Relaxed surfaces of MnCuS2 (Cm)

Miller indices refer to the conventional cell with roughly a = 6.8 Å, b = 3.5 Å, c = 6.6 Å, beta = 115.3°. A slab's termination, or an adsorbate's site, needn't be the most stable one. Unless it was free, the lattice is the bulk crystal's, which may come from another functional.

A (10-1) slab (16 Cu, 16 Mn and 32 S atoms, net moment 0.2 μB), relaxed in r2SCAN with the first 28 atoms held:
64
Lattice="6.9749 0 0 0.0387 13.5067 0 0 0 25.9276" pbc="T T F"
S 3.501 3.371 11.664
S 6.736 3.365 11.749
S 3.51 6.748 11.664
S 6.746 6.742 11.749
S 3.52 10.125 11.664
S 6.756 10.119 11.749
S 3.53 13.501 11.664
S 6.765 13.495 11.749
Mn 5.142 1.67 12.186
Mn 5.151 5.047 12.186
Mn 5.161 8.424 12.186
Mn 5.171 11.8 12.186
Cu 1.639 3.366 12.964
Cu 1.648 6.742 12.964
Cu 1.658 10.119 12.964
Cu 1.668 13.496 12.964
S 1.705 1.672 14.576
S 1.715 5.049 14.576
S 1.725 8.426 14.576
S 1.734 11.802 14.576
S 4.941 1.666 14.661
S 4.951 5.043 14.661
S 4.96 8.42 14.661
S 4.97 11.796 14.661
Mn 3.356 3.348 15.097
Mn 3.366 6.725 15.097
Mn 3.375 10.101 15.097
Mn 3.385 13.478 15.097
S 4.809 12.445 8.234
Cu 2.809 13.444 8.33
Cu 4.821 10.347 8.376
S 1.699 8.266 8.675
S 1.462 1.647 8.831
S 5.33 1.878 8.808
S 5.425 5.089 8.762
S 5.412 8.354 8.793
S 1.597 5.015 8.89
S 1.294 11.754 8.967
Mn 6.711 0.07 9.187
Mn 0.079 6.671 9.217
Mn 6.93 3.453 9.291
Mn 0.211 9.779 9.422
Cu 3.412 1.774 9.996
Cu 3.534 5.071 9.983
Cu 3.478 8.411 10
Cu 3.385 11.74 10.051
Cu 6.793 2.318 15.669
Cu 6.815 7.818 15.699
Cu 6.766 5.049 15.906
Cu 6.832 12.053 15.857
Cu 5.54 9.89 16.547
Cu 5.376 0.459 16.715
Mn 1.743 1.664 17.433
Mn 1.819 8.306 17.433
S 3.358 3.309 17.529
Mn 1.811 4.993 17.507
S 3.402 6.665 17.52
Mn 1.88 11.695 17.474
S 0.112 3.351 17.628
S 0.144 6.674 17.616
S 3.457 10.013 17.555
S 3.392 13.501 17.582
S 0.266 13.391 17.794
S 0.303 10.048 17.866
